Relaxed structures from a DFT study of these cases:
- butanethiol adsorbed on α-cristobalite SiO2(101) with 4.9 Si-H per nm²
- the reaction BuSH → SBu* + H* (by S-H scission, opening one of the surface's Si-O bonds; BuSH = butanethiol) on α-cristobalite SiO2(101) with 4.9 Si-H per nm²
- the reaction Si-H* + BuSH → Si-SBu* + H2 (BuSH = butanethiol) on α-cristobalite SiO2(101) with 4.9 Si-H per nm²

They can include metastable forms and reference structures, such as a clean host or a free molecule. Learned potentials proposed many of the starting structures, and made any amorphous part.

A slab (C4H26O56SSi32), relaxed in r2SCAN+rVV10 with the first 40 atoms held:
119
Lattice="12.8567 0 0 -2.0524 12.6918 0 0 0 30" pbc="T T F"
H 7.08 2.814 6
H 3.353 5.987 6
H -0.375 9.16 6
H 8.755 12.333 6
H 1.73 0.184 6.474
H 10.859 3.357 6.474
H 7.132 6.53 6.474
H 3.405 9.703 6.474
O 5.86 1.102 7.332
O 2.133 4.275 7.332
O 11.262 7.448 7.332
O 7.535 10.621 7.332
Si 6.589 2.542 7.355
Si 2.862 5.715 7.355
Si -0.866 8.888 7.355
Si 8.264 12.061 7.355
Si 2.254 0.294 7.843
O 9.266 0.518 7.774
Si 11.383 3.467 7.843
O 5.539 3.691 7.774
Si 7.656 6.64 7.843
O 1.812 6.864 7.774
Si 3.929 9.813 7.843
O 10.942 10.037 7.774
O 0 2.816 7.898
O 9.129 5.989 7.898
O 5.402 9.162 7.898
O 1.675 12.335 7.898
Si 5.232 0.017 8.345
O 2.383 1.84 8.29
Si 1.505 3.19 8.345
O 11.512 5.013 8.29
Si 10.634 6.363 8.345
O 7.785 8.186 8.29
Si 6.907 9.536 8.345
O 4.058 11.358 8.29
O 7.806 2.577 8.414
O 4.078 5.75 8.414
O 0.351 8.923 8.414
O 9.48 12.096 8.414
Si 9.104 1.719 8.845
Si 5.376 4.893 8.845
Si 1.649 8.065 8.846
Si 10.778 11.238 8.845
O 10.408 2.673 8.866
O 6.681 5.846 8.865
O 2.953 9.019 8.865
O -0.774 12.192 8.865
O 5.267 0.639 9.836
O 1.531 3.819 9.834
O 10.666 6.988 9.836
O 6.944 10.169 9.832
O 8.898 1.123 10.329
O 5.173 4.304 10.333
O 1.448 7.471 10.332
O 10.574 10.645 10.33
Si 4.698 0.37 11.321
O 0.218 2.109 11.32
Si 0.968 3.541 11.319
O 9.351 5.281 11.321
Si 10.103 6.712 11.322
O 5.617 8.455 11.288
Si 6.37 9.887 11.312
O 1.888 11.634 11.327
O 3.667 1.543 11.723
O -0.072 4.703 11.736
O 9.06 7.874 11.734
O 5.329 11.047 11.728
Si 9.504 1.275 11.819
Si 5.776 4.46 11.824
Si 2.046 7.627 11.825
Si -1.68 10.8 11.821
O 10.971 0.608 11.9
O 7.242 3.791 11.912
O 3.515 6.958 11.915
O -0.215 10.129 11.907
O 9.649 2.828 12.244
O 2.195 9.181 12.245
O -1.53 12.352 12.247
Si 12.479 1.004 12.343
Si 8.756 4.174 12.343
O 5.92 6.014 12.253
Si 5.027 7.366 12.332
Si 1.294 10.523 12.347
O 5.899 0.395 12.404
O 2.176 3.571 12.39
O 11.304 6.742 12.404
O 7.564 9.904 12.402
O 8.513 0.511 12.837
Si 3.486 2.723 12.825
O 4.784 3.697 12.844
Si -0.239 5.89 12.833
O 1.061 6.856 12.841
Si 8.888 9.066 12.824
O 10.18 10.039 12.836
Si 5.162 12.236 12.823
H 12.517 1.52 13.719
H 8.804 4.686 13.72
H 5.082 7.908 13.697
H 1.336 11.037 13.724
H 3.313 2.16 14.166
H -0.422 5.35 14.182
H 3.344 5.506 14.226
H 8.71 8.526 14.175
H 4.984 11.691 14.172
H 5.855 5.855 14.954
S 2.967 5.329 15.503
H 8.33 6.289 15.455
H 4.727 3.683 15.571
H 7.244 4.038 15.882
C 5.724 5.554 15.998
C 4.534 4.617 16.102
C 7.016 4.916 16.497
C 8.186 5.891 16.462
H 5.515 6.471 16.559
H 9.119 5.416 16.769
H 4.332 4.362 17.145
H 8.005 6.74 17.125
H 6.874 4.546 17.518

A slab (C4H26O56SSi32), relaxed in r2SCAN+rVV10 with the first 40 atoms held:
119
Lattice="12.8567 0 0 -2.0524 12.6918 0 0 0 30" pbc="T T F"
H 7.08 2.814 6
H 3.353 5.987 6
H -0.375 9.16 6
H 8.755 12.333 6
H 1.73 0.184 6.474
H 10.859 3.357 6.474
H 7.132 6.53 6.474
H 3.405 9.703 6.474
O 5.86 1.102 7.332
O 2.133 4.275 7.332
O 11.262 7.448 7.332
O 7.535 10.621 7.332
Si 6.589 2.542 7.355
Si 2.862 5.715 7.355
Si -0.866 8.888 7.355
Si 8.264 12.061 7.355
Si 2.254 0.294 7.843
O 9.266 0.518 7.774
Si 11.383 3.467 7.843
O 5.539 3.691 7.774
Si 7.656 6.64 7.843
O 1.812 6.864 7.774
Si 3.929 9.813 7.843
O 10.942 10.037 7.774
O 0 2.816 7.898
O 9.129 5.989 7.898
O 5.402 9.162 7.898
O 1.675 12.335 7.898
Si 5.232 0.017 8.345
O 2.383 1.84 8.29
Si 1.505 3.19 8.345
O 11.512 5.013 8.29
Si 10.634 6.363 8.345
O 7.785 8.186 8.29
Si 6.907 9.536 8.345
O 4.058 11.358 8.29
O 7.806 2.577 8.414
O 4.078 5.75 8.414
O 0.351 8.923 8.414
O 9.48 12.096 8.414
Si 9.104 1.719 8.845
Si 5.376 4.892 8.846
Si 1.649 8.066 8.843
Si 10.779 11.238 8.846
O 10.408 2.673 8.866
O 6.68 5.846 8.865
O 2.953 9.019 8.865
O -0.775 12.193 8.865
O 5.263 0.648 9.834
O 1.542 3.812 9.836
O 10.661 6.989 9.835
O 6.939 10.16 9.836
O 8.898 1.127 10.33
O 5.17 4.304 10.333
O 1.444 7.469 10.327
O 10.58 10.645 10.333
Si 4.691 0.37 11.316
O 0.215 2.109 11.319
Si 0.969 3.537 11.317
O 9.338 5.284 11.318
Si 10.09 6.715 11.318
O 5.615 8.458 11.318
Si 6.371 9.887 11.32
O 1.884 11.632 11.301
O 3.654 1.536 11.732
O -0.073 4.705 11.713
O 9.054 7.88 11.731
O 5.33 11.051 11.728
Si 9.498 1.282 11.823
Si 5.77 4.457 11.826
Si 2.043 7.631 11.817
Si -1.681 10.802 11.828
O 10.964 0.614 11.909
O 7.236 3.787 11.91
O 3.508 6.962 11.918
O -0.213 10.134 11.924
O 9.645 2.836 12.247
O 2.189 9.183 12.242
Si 12.474 1.006 12.347
Si 8.746 4.179 12.345
O 5.916 6.01 12.254
Si 5.022 7.356 12.346
Si 1.3 10.537 12.345
O -1.537 12.355 12.251
O 5.889 0.39 12.401
O 2.163 3.57 12.407
O 11.294 6.738 12.397
O 7.569 9.913 12.405
O 8.502 0.52 12.837
Si 3.483 2.724 12.828
O 4.776 3.694 12.841
Si -0.248 5.886 12.81
O 1.043 6.866 12.83
Si 8.886 9.065 12.831
O 10.184 10.032 12.84
Si 5.157 12.24 12.822
H 12.517 1.528 13.72
H 8.793 4.698 13.72
H 5.067 7.882 13.719
H 1.371 11.067 13.712
H 3.303 2.179 14.177
H -0.419 5.33 14.156
H 8.704 8.52 14.179
H -0.394 8.596 14.201
H 4.978 11.695 14.172
H 3.194 5.955 14.543
H 2.222 8.307 14.749
S -0.605 8.836 15.505
C 3.142 5.842 15.63
H 0.507 6.729 15.782
C 2.119 8.184 15.831
H 3.981 5.217 15.941
H 2.226 5.291 15.852
C 0.7 7.737 16.148
H 4.163 7.651 16.178
C 3.179 7.199 16.328
H 2.286 9.17 16.272
H 0.535 7.724 17.228
H 3.071 7.061 17.41

A slab (C4H26O56SSi32), relaxed in r2SCAN+rVV10 with the first 40 atoms held:
119
Lattice="12.8567 0 0 -2.0524 12.6918 0 0 0 30" pbc="T T F"
H 7.08 2.814 6
H 3.353 5.987 6
H -0.375 9.16 6
H 8.755 12.333 6
H 1.73 0.184 6.474
H 10.859 3.357 6.474
H 7.132 6.53 6.474
H 3.405 9.703 6.474
O 5.86 1.102 7.332
O 2.133 4.275 7.332
O 11.262 7.448 7.332
O 7.535 10.621 7.332
Si 6.589 2.542 7.355
Si 2.862 5.715 7.355
Si -0.866 8.888 7.355
Si 8.264 12.061 7.355
Si 2.254 0.294 7.843
O 9.266 0.518 7.774
Si 11.383 3.467 7.843
O 5.539 3.691 7.774
Si 7.656 6.64 7.843
O 1.812 6.864 7.774
Si 3.929 9.813 7.843
O 10.942 10.037 7.774
O 0 2.816 7.898
O 9.129 5.989 7.898
O 5.402 9.162 7.898
O 1.675 12.335 7.898
Si 5.232 0.017 8.345
O 2.383 1.84 8.29
Si 1.505 3.19 8.345
O 11.512 5.013 8.29
Si 10.634 6.363 8.345
O 7.785 8.186 8.29
Si 6.907 9.536 8.345
O 4.058 11.358 8.29
O 7.806 2.577 8.414
O 4.078 5.75 8.414
O 0.351 8.923 8.414
O 9.48 12.096 8.414
Si 9.104 1.719 8.847
Si 5.378 4.895 8.841
Si 1.649 8.065 8.846
Si 10.778 11.238 8.845
O 10.408 2.672 8.865
O 6.681 5.848 8.865
O 2.954 9.019 8.865
O -0.774 12.192 8.865
O 5.265 0.638 9.838
O 1.533 3.812 9.837
O 10.668 6.992 9.834
O 6.935 10.157 9.838
O 8.898 1.129 10.333
O 5.178 4.305 10.328
O 1.446 7.472 10.332
O 10.571 10.643 10.328
Si 4.695 0.349 11.318
O 0.218 2.095 11.318
Si 0.965 3.528 11.32
O 9.351 5.266 11.29
Si 10.096 6.7 11.314
O 5.618 8.44 11.314
Si 6.366 9.875 11.32
O 1.903 11.604 11.309
O 3.637 1.498 11.727
O -0.076 4.688 11.736
O 9.049 7.856 11.732
O 5.325 11.038 11.732
Si 9.497 1.277 11.828
Si 5.779 4.448 11.818
Si 2.04 7.618 11.827
Si -1.683 10.79 11.821
O 10.963 0.605 11.91
O 7.248 3.792 11.918
O 3.507 6.948 11.916
O -0.215 10.124 11.9
Si 12.473 0.995 12.347
O 9.65 2.828 12.255
Si 8.764 4.18 12.346
O 5.904 5.993 12.28
Si 5.016 7.347 12.349
O 2.188 9.167 12.264
Si 1.294 10.514 12.343
O -1.54 12.341 12.255
O 5.89 0.386 12.407
O 2.17 3.554 12.399
O 11.291 6.724 12.402
O 7.567 9.897 12.403
O 8.501 0.508 12.836
Si 3.478 2.693 12.813
O 4.789 3.645 12.809
Si -0.249 5.879 12.827
O 1.048 6.847 12.838
Si 8.885 9.051 12.821
O 10.182 10.016 12.83
Si 5.157 12.228 12.828
H 12.52 1.519 13.72
H 8.835 4.74 13.701
H 5.062 7.886 13.716
H 1.332 11.049 13.713
H 3.312 2.164 14.17
H -0.425 5.339 14.178
H 8.708 8.512 14.173
H 4.978 11.676 14.174
H 6.37 2.726 14.398
H 4.726 4.66 14.991
H 3.118 6.555 15.154
H 7.138 5.166 15.321
S 7.022 2.767 15.572
H 5.482 6.926 15.896
C 6.605 4.491 15.997
C 5.119 4.806 16.001
C 3.375 6.623 16.215
C 4.83 6.238 16.446
H 3.17 7.644 16.541
H 4.594 4.095 16.645
H 2.699 5.957 16.756
H 7.035 4.63 16.992
H 5.087 6.354 17.503

A slab (C4H26O56SSi32), relaxed in r2SCAN+rVV10 with the first 40 atoms held:
119
Lattice="12.8567 0 0 -2.0524 12.6918 0 0 0 30" pbc="T T F"
H 7.08 2.814 6
H 3.353 5.987 6
H -0.375 9.16 6
H 8.755 12.333 6
H 1.73 0.184 6.474
H 10.859 3.357 6.474
H 7.132 6.53 6.474
H 3.405 9.703 6.474
O 5.86 1.102 7.332
O 2.133 4.275 7.332
O 11.262 7.448 7.332
O 7.535 10.621 7.332
Si 6.589 2.542 7.355
Si 2.862 5.715 7.355
Si -0.866 8.888 7.355
Si 8.264 12.061 7.355
Si 2.254 0.294 7.843
O 9.266 0.518 7.774
Si 11.383 3.467 7.843
O 5.539 3.691 7.774
Si 7.656 6.64 7.843
O 1.812 6.864 7.774
Si 3.929 9.813 7.843
O 10.942 10.037 7.774
O 0 2.816 7.898
O 9.129 5.989 7.898
O 5.402 9.162 7.898
O 1.675 12.335 7.898
Si 5.232 0.017 8.345
O 2.383 1.84 8.29
Si 1.505 3.19 8.345
O 11.512 5.013 8.29
Si 10.634 6.363 8.345
O 7.785 8.186 8.29
Si 6.907 9.536 8.345
O 4.058 11.358 8.29
O 7.806 2.577 8.414
O 4.078 5.75 8.414
O 0.351 8.923 8.414
O 9.48 12.096 8.414
Si 9.104 1.719 8.845
Si 5.376 4.892 8.846
Si 1.65 8.066 8.842
Si 10.778 11.238 8.846
O 10.408 2.673 8.865
O 6.68 5.846 8.865
O 2.953 9.02 8.865
O -0.774 12.192 8.865
O 5.262 0.645 9.835
O 1.536 3.813 9.836
O 10.665 6.989 9.836
O 6.937 10.156 9.838
O 8.9 1.126 10.33
O 5.171 4.301 10.331
O 1.451 7.467 10.325
O 10.576 10.646 10.332
Si 4.692 0.371 11.318
O 0.223 2.11 11.329
Si 0.972 3.542 11.323
O 9.345 5.283 11.316
Si 10.096 6.713 11.319
O 5.607 8.457 11.323
Si 6.367 9.885 11.322
O 1.888 11.631 11.311
O 3.651 1.532 11.73
O -0.072 4.705 11.726
O 9.055 7.878 11.727
O 5.33 11.052 11.73
Si 9.502 1.281 11.821
Si 5.775 4.451 11.823
Si 2.042 7.628 11.817
Si -1.682 10.8 11.825
O 10.969 0.613 11.905
O 7.243 3.785 11.901
O 3.507 6.955 11.934
O -0.215 10.131 11.913
O 9.651 2.834 12.246
O 5.92 6.006 12.248
O 2.192 9.181 12.239
Si 12.478 1.005 12.35
Si 8.751 4.178 12.342
Si 1.297 10.528 12.34
O -1.534 12.352 12.253
O 5.892 0.394 12.401
O 2.175 3.578 12.403
O 11.293 6.74 12.404
Si 5.024 7.349 12.351
O 7.565 9.906 12.407
O 8.508 0.518 12.837
Si 3.486 2.72 12.828
O 4.786 3.682 12.835
Si -0.248 5.889 12.824
O 1.044 6.865 12.828
Si 8.887 9.064 12.824
O 10.18 10.035 12.838
Si 5.159 12.243 12.822
H 12.516 1.52 13.726
H 8.794 4.698 13.717
H 5.075 7.87 13.726
H 1.355 11.048 13.714
H 3.302 2.174 14.176
H -0.426 5.341 14.171
H 8.712 8.516 14.173
H 4.98 11.698 14.172
H 3.036 5.837 14.316
H -0.253 8.709 14.501
H 2.243 8.249 14.759
S 3.027 5.46 15.606
C -0.283 8.763 15.592
C 2.16 8.142 15.845
H 0.507 6.78 15.898
H -1.304 8.531 15.902
H -0.077 9.798 15.876
H 4.205 7.491 16.128
C 0.723 7.804 16.215
C 3.194 7.132 16.323
H 2.427 9.12 16.266
H 0.623 7.814 17.306
H 3.108 6.968 17.4

A slab (C4H26O56SSi32), relaxed in r2SCAN+rVV10 with the first 40 atoms held:
119
Lattice="12.8567 0 0 -2.0524 12.6918 0 0 0 30" pbc="T T F"
H 7.08 2.814 6
H 3.353 5.987 6
H -0.375 9.16 6
H 8.755 12.333 6
H 1.73 0.184 6.474
H 10.859 3.357 6.474
H 7.132 6.53 6.474
H 3.405 9.703 6.474
O 5.86 1.102 7.332
O 2.133 4.275 7.332
O 11.262 7.448 7.332
O 7.535 10.621 7.332
Si 6.589 2.542 7.355
Si 2.862 5.715 7.355
Si -0.866 8.888 7.355
Si 8.264 12.061 7.355
Si 2.254 0.294 7.843
O 9.266 0.518 7.774
Si 11.383 3.467 7.843
O 5.539 3.691 7.774
Si 7.656 6.64 7.843
O 1.812 6.864 7.774
Si 3.929 9.813 7.843
O 10.942 10.037 7.774
O 0 2.816 7.898
O 9.129 5.989 7.898
O 5.402 9.162 7.898
O 1.675 12.335 7.898
Si 5.232 0.017 8.345
O 2.383 1.84 8.29
Si 1.505 3.19 8.345
O 11.512 5.013 8.29
Si 10.634 6.363 8.345
O 7.785 8.186 8.29
Si 6.907 9.536 8.345
O 4.058 11.358 8.29
O 7.806 2.577 8.414
O 4.078 5.75 8.414
O 0.351 8.923 8.414
O 9.48 12.096 8.414
Si 9.104 1.72 8.844
Si 5.376 4.892 8.845
Si 1.649 8.065 8.846
Si 10.779 11.239 8.844
O 10.408 2.673 8.866
O 6.68 5.846 8.865
O 2.954 9.019 8.865
O -0.774 12.193 8.865
O 5.263 0.639 9.837
O 1.544 3.825 9.832
O 10.664 6.983 9.838
O 6.937 10.159 9.837
O 8.899 1.126 10.329
O 5.174 4.297 10.33
O 1.442 7.473 10.33
O 10.576 10.65 10.331
Si 4.698 0.357 11.322
O 0.217 2.096 11.266
Si 0.965 3.531 11.307
O 9.335 5.28 11.323
Si 10.097 6.706 11.322
O 5.622 8.448 11.321
Si 6.37 9.881 11.321
O 1.901 11.615 11.321
O 3.653 1.517 11.732
O -0.082 4.684 11.728
O 9.064 7.877 11.732
O 5.329 11.043 11.734
Si 9.5 1.279 11.82
Si 5.769 4.448 11.825
Si 2.044 7.618 11.823
Si -1.676 10.803 11.821
O 10.968 0.612 11.905
O 7.235 3.777 11.917
O 3.513 6.952 11.9
O -0.213 10.134 11.911
Si 12.482 1.014 12.316
O 9.646 2.83 12.252
Si 8.745 4.174 12.35
O 5.918 6 12.253
Si 5.02 7.345 12.344
O 2.187 9.168 12.26
O -1.535 12.355 12.258
O 5.9 0.392 12.403
O 2.153 3.541 12.404
O 11.297 6.725 12.405
O 7.571 9.911 12.404
Si 1.3 10.519 12.356
O 8.513 0.507 12.834
Si 3.479 2.707 12.824
O 4.768 3.684 12.833
Si -0.243 5.876 12.822
O 1.055 6.84 12.831
Si 8.887 9.064 12.825
O 10.181 10.04 12.835
Si 5.161 12.233 12.826
H 12.542 1.577 13.672
H 8.793 4.692 13.725
H 5.059 7.865 13.719
H 1.344 11.045 13.727
H 3.305 2.166 14.176
H -0.42 5.33 14.172
H 8.718 8.526 14.178
H 4.986 11.694 14.178
H 10.892 10.717 14.949
H 9.363 1.731 15.049
H 9.131 12.628 15.1
H 0.694 0.58 15.6
H 11.716 2.337 15.698
C 11.476 0.237 16.115
C 9.628 1.973 16.081
S -1.455 10.931 16.173
C 11.103 1.699 16.343
H 9.378 3.021 16.256
C -1.946 12.68 16.305
H 8.995 1.365 16.732
H 8.857 12.288 16.797
H 0.418 0.282 17.31
H 11.356 1.976 17.372

A slab (C4H26O56SSi32), relaxed in r2SCAN+rVV10 with the first 40 atoms held:
119
Lattice="12.8567 0 0 -2.0524 12.6918 0 0 0 30" pbc="T T F"
H 7.08 2.814 6
H 3.353 5.987 6
H -0.375 9.16 6
H 8.755 12.333 6
H 1.73 0.184 6.474
H 10.859 3.357 6.474
H 7.132 6.53 6.474
H 3.405 9.703 6.474
O 5.86 1.102 7.332
O 2.133 4.275 7.332
O 11.262 7.448 7.332
O 7.535 10.621 7.332
Si 6.589 2.542 7.355
Si 2.862 5.715 7.355
Si -0.866 8.888 7.355
Si 8.264 12.061 7.355
Si 2.254 0.294 7.843
O 9.266 0.518 7.774
Si 11.383 3.467 7.843
O 5.539 3.691 7.774
Si 7.656 6.64 7.843
O 1.812 6.864 7.774
Si 3.929 9.813 7.843
O 10.942 10.037 7.774
O 0 2.816 7.898
O 9.129 5.989 7.898
O 5.402 9.162 7.898
O 1.675 12.335 7.898
Si 5.232 0.017 8.345
O 2.383 1.84 8.29
Si 1.505 3.19 8.345
O 11.512 5.013 8.29
Si 10.634 6.363 8.345
O 7.785 8.186 8.29
Si 6.907 9.536 8.345
O 4.058 11.358 8.29
O 7.806 2.577 8.414
O 4.078 5.75 8.414
O 0.351 8.923 8.414
O 9.48 12.096 8.414
Si 9.104 1.72 8.845
Si 5.375 4.892 8.845
Si 1.649 8.065 8.845
Si 10.778 11.238 8.847
O 10.408 2.673 8.866
O 6.68 5.845 8.865
O 2.953 9.019 8.865
O -0.773 12.191 8.865
O 5.265 0.64 9.837
O 1.545 3.823 9.832
O 10.666 6.985 9.838
O 6.94 10.161 9.835
O 8.894 1.134 10.332
O 5.168 4.298 10.329
O 1.445 7.47 10.329
O 10.572 10.649 10.334
Si 4.71 0.356 11.324
O 0.258 2.077 11.284
Si 0.982 3.52 11.312
O 9.354 5.267 11.311
Si 10.104 6.7 11.322
O 5.634 8.441 11.317
Si 6.385 9.873 11.321
O 1.919 11.61 11.326
O 3.665 1.51 11.745
O -0.073 4.666 11.736
O 9.063 7.855 11.746
O 5.34 11.031 11.739
Si 9.518 1.277 11.816
Si 5.778 4.443 11.818
Si 2.053 7.61 11.819
Si -1.675 10.789 11.825
O 10.99 0.629 11.866
O 7.244 3.771 11.89
O 3.523 6.947 11.894
O -0.203 10.126 11.888
Si 12.496 1.001 12.335
O 9.65 2.826 12.267
Si 8.749 4.169 12.336
O 5.928 5.994 12.252
Si 5.03 7.339 12.339
O 2.196 9.16 12.261
Si 1.303 10.508 12.342
O -1.53 12.336 12.27
O 5.919 0.391 12.398
O 2.181 3.557 12.398
O 11.307 6.713 12.403
O 7.589 9.902 12.396
O 8.533 0.5 12.833
Si 3.494 2.709 12.827
O 4.793 3.673 12.839
Si -0.232 5.865 12.82
O 1.067 6.83 12.829
Si 8.898 9.053 12.835
O 10.209 10.001 12.84
Si 5.179 12.229 12.82
H 12.558 1.573 13.684
H 8.776 4.698 13.709
H 5.065 7.859 13.714
H 1.334 11.028 13.718
H 3.311 2.176 14.181
H -0.405 5.328 14.174
H 8.714 8.511 14.184
H 5.002 11.702 14.178
H 10.53 2.3 14.923
S 8.557 12.031 15.18
H 8.711 0.682 15.447
H 10.368 4.792 15.603
C 9.654 0.66 15.996
C 10.316 2.026 15.962
H 8.498 3.171 16.065
H 9.557 11.982 16.076
H 11.284 1.977 16.473
C 9.45 3.104 16.606
C 10.133 4.465 16.618
H 9.429 0.352 17.019
H 9.502 5.228 17.075
H 11.072 4.426 17.176
H 9.198 2.808 17.63

A slab (C4H26O56SSi32), relaxed in r2SCAN+rVV10 with the first 40 atoms held:
119
Lattice="12.8567 0 0 -2.0524 12.6918 0 0 0 30" pbc="T T F"
H 7.08 2.814 6
H 3.353 5.987 6
H -0.375 9.16 6
H 8.755 12.333 6
H 1.73 0.184 6.474
H 10.859 3.357 6.474
H 7.132 6.53 6.474
H 3.405 9.703 6.474
O 5.86 1.102 7.332
O 2.133 4.275 7.332
O 11.262 7.448 7.332
O 7.535 10.621 7.332
Si 6.589 2.542 7.355
Si 2.862 5.715 7.355
Si -0.866 8.888 7.355
Si 8.264 12.061 7.355
Si 2.254 0.294 7.843
O 9.266 0.518 7.774
Si 11.383 3.467 7.843
O 5.539 3.691 7.774
Si 7.656 6.64 7.843
O 1.812 6.864 7.774
Si 3.929 9.813 7.843
O 10.942 10.037 7.774
O 0 2.816 7.898
O 9.129 5.989 7.898
O 5.402 9.162 7.898
O 1.675 12.335 7.898
Si 5.232 0.017 8.345
O 2.383 1.84 8.29
Si 1.505 3.19 8.345
O 11.512 5.013 8.29
Si 10.634 6.363 8.345
O 7.785 8.186 8.29
Si 6.907 9.536 8.345
O 4.058 11.358 8.29
O 7.806 2.577 8.414
O 4.078 5.75 8.414
O 0.351 8.923 8.414
O 9.48 12.096 8.414
Si 9.101 1.716 8.841
Si 5.372 4.892 8.843
Si 1.648 8.063 8.844
Si 10.778 11.238 8.846
O 10.407 2.671 8.868
O 6.68 5.842 8.866
O 2.953 9.018 8.862
O -0.775 12.194 8.864
O 5.299 0.668 9.823
O 1.518 3.813 9.844
O 6.966 10.193 9.821
O 10.667 6.963 9.851
O 8.885 1.085 10.309
O 5.132 4.303 10.325
O 1.461 7.462 10.328
O 10.591 10.637 10.332
Si 4.747 0.386 11.308
O 9.31 5.241 11.289
Si 10.085 6.665 11.327
O 5.795 8.418 11.304
Si 6.458 9.888 11.318
O 1.901 11.676 11.276
O 0.305 2.07 11.36
Si 1.013 3.527 11.351
O 3.729 1.557 11.739
O 9.065 7.85 11.733
O 11.004 0.59 11.816
Si 9.52 1.226 11.785
O 7.232 3.689 11.786
Si 5.798 4.423 11.79
O -0.018 4.658 11.837
O 3.645 6.979 11.786
Si 2.18 7.665 11.755
O -0.141 10.113 11.849
Si -1.62 10.758 11.809
O 5.358 10.982 11.762
O 2.34 9.24 12.093
O 9.626 2.777 12.213
O 6.021 5.966 12.223
Si 12.498 0.956 12.325
Si 8.714 4.113 12.291
Si 5.144 7.324 12.295
Si 1.368 10.521 12.273
O -1.505 12.307 12.267
O 5.952 0.367 12.385
O 2.24 3.577 12.404
O 7.677 9.964 12.376
O 11.246 6.61 12.457
O 8.573 0.438 12.827
Si 3.546 2.73 12.839
Si 8.946 9.052 12.818
O 10.285 9.957 12.836
Si 5.199 12.197 12.827
O 4.833 3.707 12.866
O 1.25 6.96 12.874
Si -0.849 5.306 13.077
H 11.013 4.288 13.452
H 1.689 6.499 13.598
H 12.453 1.448 13.71
H 8.646 4.62 13.668
H 5.134 7.827 13.679
H 1.417 10.989 13.668
H 3.364 2.176 14.185
H 8.727 8.527 14.17
H 5.001 11.686 14.188
H 0.916 2.887 14.795
S 0.004 5.686 15.001
H 1.528 0.484 15.375
H 11.497 3.754 15.462
C 0.672 3.102 15.839
C -0.431 4.144 15.885
H 12.196 1.441 16.129
H 1.586 3.513 16.283
C 1.353 0.736 16.424
C 0.281 1.811 16.549
H 2.302 1.077 16.843
H -0.641 4.452 16.911
H -0.988 12.513 16.942
H 0.082 2.021 17.606

A slab (C4H24O56SSi32), relaxed in r2SCAN+rVV10 with the first 40 atoms held:
117
Lattice="12.8567 0 0 -2.0524 12.6918 0 0 0 30" pbc="T T F"
H 7.08 2.814 6
H 3.353 5.987 6
H -0.375 9.16 6
H 8.755 12.333 6
H 1.73 0.184 6.474
H 10.859 3.357 6.474
H 7.132 6.53 6.474
H 3.405 9.703 6.474
O 5.86 1.102 7.332
O 2.133 4.275 7.332
O 11.262 7.448 7.332
O 7.535 10.621 7.332
Si 6.589 2.542 7.355
Si 2.862 5.715 7.355
Si -0.866 8.888 7.355
Si 8.264 12.061 7.355
Si 2.254 0.294 7.843
O 9.266 0.518 7.774
Si 11.383 3.467 7.843
O 5.539 3.691 7.774
Si 7.656 6.64 7.843
O 1.812 6.864 7.774
Si 3.929 9.813 7.843
O 10.942 10.037 7.774
O 0 2.816 7.898
O 9.129 5.989 7.898
O 5.402 9.162 7.898
O 1.675 12.335 7.898
Si 5.232 0.017 8.345
O 2.383 1.84 8.29
Si 1.505 3.19 8.345
O 11.512 5.013 8.29
Si 10.634 6.363 8.345
O 7.785 8.186 8.29
Si 6.907 9.536 8.345
O 4.058 11.358 8.29
O 7.806 2.577 8.414
O 4.078 5.75 8.414
O 0.351 8.923 8.414
O 9.48 12.096 8.414
Si 9.104 1.72 8.843
Si 5.376 4.891 8.847
Si 1.649 8.065 8.846
Si 10.779 11.238 8.845
O 10.408 2.673 8.867
O 6.68 5.846 8.865
O 2.953 9.02 8.865
O -0.774 12.193 8.865
O 5.271 0.643 9.835
O 1.533 3.826 9.83
O 10.66 6.994 9.832
O 6.94 10.164 9.835
O 8.9 1.123 10.327
O 5.177 4.292 10.332
O 1.45 7.472 10.332
O 10.579 10.648 10.333
Si 4.714 0.373 11.323
O 0.251 2.118 11.337
Si 0.986 3.557 11.323
O 9.35 5.304 11.333
Si 10.114 6.731 11.326
O 5.645 8.455 11.333
Si 6.387 9.89 11.325
O 1.917 11.632 11.335
O 3.671 1.535 11.731
O -0.063 4.706 11.747
O 9.074 7.892 11.742
O 5.34 11.049 11.738
Si 9.518 1.278 11.809
Si 5.804 4.444 11.816
Si 2.065 7.623 11.819
Si -1.665 10.803 11.821
O 10.989 0.621 11.883
O 7.274 3.777 11.87
O 3.534 6.959 11.891
O -0.197 10.136 11.896
O 9.661 2.831 12.239
O 5.94 5.998 12.234
O 2.21 9.177 12.246
O -1.515 12.357 12.246
Si 12.495 1.007 12.341
Si 8.773 4.182 12.347
Si 5.043 7.34 12.343
Si 1.311 10.519 12.345
O 5.923 0.412 12.4
O 2.209 3.603 12.379
O 11.338 6.776 12.376
O 7.592 9.934 12.401
O 8.54 0.507 12.836
Si 3.506 2.734 12.813
O 4.827 3.67 12.846
Si -0.229 5.908 12.83
O 1.084 6.856 12.844
Si 8.904 9.082 12.834
O 10.204 10.046 12.846
Si 5.179 12.245 12.823
H 12.514 1.514 13.723
H 5.077 7.844 13.724
H 1.346 11.028 13.725
H 3.288 2.194 14.158
H -0.417 5.379 14.183
H 8.717 8.547 14.185
H 4.995 11.715 14.179
S 8.892 4.964 14.301
H 7.365 2.328 14.46
H 9.813 2.803 14.833
C 9.032 3.413 15.286
C 7.736 2.638 15.443
H 5.083 2.004 15.595
H 6.308 4.235 15.583
H 7.978 1.713 15.984
C 6.638 3.385 16.187
H 9.396 3.756 16.256
C 5.459 2.477 16.504
H 4.634 3.027 16.958
H 7.046 3.804 17.114
H 5.751 1.68 17.192
